Relaxed surfaces of La3BiO2 (I4/mmm)

Miller indices refer to the conventional cell with roughly a = 4.9 Å, c = 12.3 Å. A slab's termination, or an adsorbate's site, needn't be the most stable one. Unless it was free, the lattice is the bulk crystal's, which may come from another functional.

A (321) slab (16 Bi, 48 La and 32 O atoms), relaxed in r2SCAN with the first 34 atoms held:
96
Lattice="14.07 0 0 -1.2711 15.3252 0 0 0 26.3038" pbc="T T F"
O 0.47 3.305 11.417
O 7.505 3.305 11.417
La 3.908 11.269 11.486
La 10.943 11.269 11.486
Bi 3.713 5.062 11.819
Bi 10.748 5.062 11.819
O -0.079 6.82 12.221
O 6.956 6.82 12.221
La 2.246 14.181 12.152
La 9.281 14.181 12.152
La 2.051 7.975 12.485
La 9.086 7.975 12.485
O 4.182 9.13 12.75
O 11.217 9.13 12.75
La 1.856 1.769 12.819
La 8.891 1.769 12.819
Bi 0.39 10.888 13.152
Bi 7.425 10.888 13.152
La 0.195 4.681 13.485
La 7.23 4.681 13.485
O 3.633 12.645 13.554
O 10.668 12.645 13.554
La 5.764 13.8 13.818
La 12.799 13.8 13.818
O 0.86 14.955 14.083
O 7.895 14.955 14.083
La 5.569 7.594 14.152
La 12.604 7.594 14.152
Bi 5.374 1.387 14.485
Bi 12.409 1.387 14.485
La 3.908 10.506 14.818
La 10.943 10.506 14.818
O 1.582 3.145 14.887
O 8.617 3.145 14.887
La 4.307 10.367 7.732
La 11.317 10.373 7.759
Bi 5.372 2.379 7.95
La 3.933 5.35 8.412
La 10.947 5.388 8.515
La 10.477 13.82 8.499
La 3.501 14.007 8.541
O 9.104 4.014 8.717
O 1.989 4.138 8.695
La 8.904 1.824 9.148
La 2.157 1.947 9.183
O 5.736 6.418 9.188
O 12.769 6.462 9.17
Bi 9.136 8.45 9.171
Bi 2.083 8.563 9.18
O 5.415 10.299 9.63
O 12.453 10.312 9.67
La 7.511 11.535 9.781
La 0.413 11.651 9.774
La 7.515 5.188 9.969
La 0.488 5.253 10.021
O 2.463 12.903 10.204
O 9.455 12.895 10.26
Bi -1.134 14.601 10.538
Bi 5.912 14.494 10.636
La 5.527 8.132 10.683
La 12.583 8.168 10.695
O 10.249 1.188 10.992
O 3.263 1.124 11.056
La 12.432 2.1 11.136
La 5.437 2.063 11.222
La 3.649 4.387 15.082
La 10.724 4.35 15.168
O 5.824 5.326 15.248
O 12.907 5.262 15.312
La 2.289 13.643 15.621
La 9.303 13.607 15.608
Bi 1.903 7.281 15.668
Bi 8.949 7.174 15.766
O 12.431 8.88 16.044
O 5.352 8.872 16.099
La 8.599 1.197 16.283
La 1.571 1.262 16.335
La 7.402 10.124 16.53
La 0.304 10.24 16.522
O 9.433 11.463 16.634
O 2.401 11.476 16.674
O 3.351 0.032 17.116
La 6.93 4.503 17.121
Bi 5.732 13.212 17.124
Bi 12.749 13.325 17.133
O 9.116 15.313 17.133
La 0.183 4.626 17.156
O 7.097 2.312 17.608
O -0.017 2.436 17.587
La 12.209 1.062 17.789
La 4.314 7.768 17.762
La 11.408 7.955 17.804
La 5.154 1.1 17.892
Bi 3.714 4.071 18.353
La 10.568 11.402 18.545
La 3.508 11.408 18.572

A (217) slab (8 Bi, 24 La and 16 O atoms), relaxed in r2SCAN with the first 18 atoms held:
48
Lattice="9.8101 0 0 -1.1913 10.7447 0 0 0 26.3943" pbc="T T F"
La 8.899 5.337 11.229
La 3.994 1.53 11.569
O 1.808 9.99 11.757
Bi 7.707 8.468 11.91
O 3.797 6.947 12.063
La 2.802 4.661 12.251
La 7.707 0.855 12.592
La 1.611 7.792 12.933
O 0.617 5.507 13.121
Bi 6.516 3.985 13.274
O 2.605 2.464 13.427
La 1.611 0.179 13.615
La 5.325 7.116 13.955
La 0.42 3.31 14.296
O 9.235 1.024 14.484
Bi 4.133 10.247 14.637
O 0.223 8.726 14.79
La 9.039 6.44 14.978
Bi 4.177 0.644 8.131
La 7.762 7.24 8.216
O 8.338 9.412 8.318
La 2.643 3.5 8.57
La 6.361 10.452 8.89
O 5.76 8.199 9.015
Bi 1.545 6.707 9.337
O 7.281 5.357 9.489
La 6.311 3.116 9.553
La 0.339 9.888 9.675
La 5.04 6.094 10.069
O 3.997 3.708 10.408
Bi 0.282 2.201 10.59
O 6.291 0.681 10.782
La 3.923 9.145 10.761
La 4.106 2.665 15.34
La 7.867 9.564 15.739
O 6.792 7.258 15.843
Bi 2.917 5.792 15.936
O 9.052 4.287 16.179
La 8.002 1.864 16.484
La 1.717 8.86 16.759
O 5.743 2.621 17.076
La 6.694 4.8 17.052
Bi 1.655 1.25 17.231
O 6.101 10.434 17.535
La 5.392 8.191 17.633
La 0.623 4.383 17.945
O 3.47 9.278 18.213
La 5.3 0.693 18.311

A (105) slab (5 Bi, 15 La and 10 O atoms), relaxed in r2SCAN with the first 12 atoms held:
30
Lattice="4.8346 0 0 -2.4173 13.5605 0 0 0 26.0524" pbc="T T F"
La 2.417 11.279 11.108
Bi 2.417 3.421 11.656
La 0 9.124 12.204
O 0 6.681 12.733
La 0 1.267 12.752
O 2.417 9.413 12.771
La 2.417 6.97 13.3
Bi 0 12.673 13.848
La 0 4.815 14.396
O 0 2.372 14.925
La 2.417 10.518 14.944
O 2.417 5.104 14.963
La 2.417 4.114 8.155
La 0 1.562 8.314
O 2.417 1.807 8.464
La 0 9.872 8.488
O 0 3.929 8.551
Bi 2.417 7.784 9.568
La 0 13.506 10.079
O 0 0.315 10.44
O 0 10.934 10.44
La 0 5.544 10.513
La 2.417 2.677 15.554
Bi 0 8.316 15.885
La 0 0.79 16.945
O 2.417 0.573 17.005
O 2.417 11.969 17.002
La 2.417 6.189 17.087
La 0 11.821 17.37
Bi 0 4.119 17.857
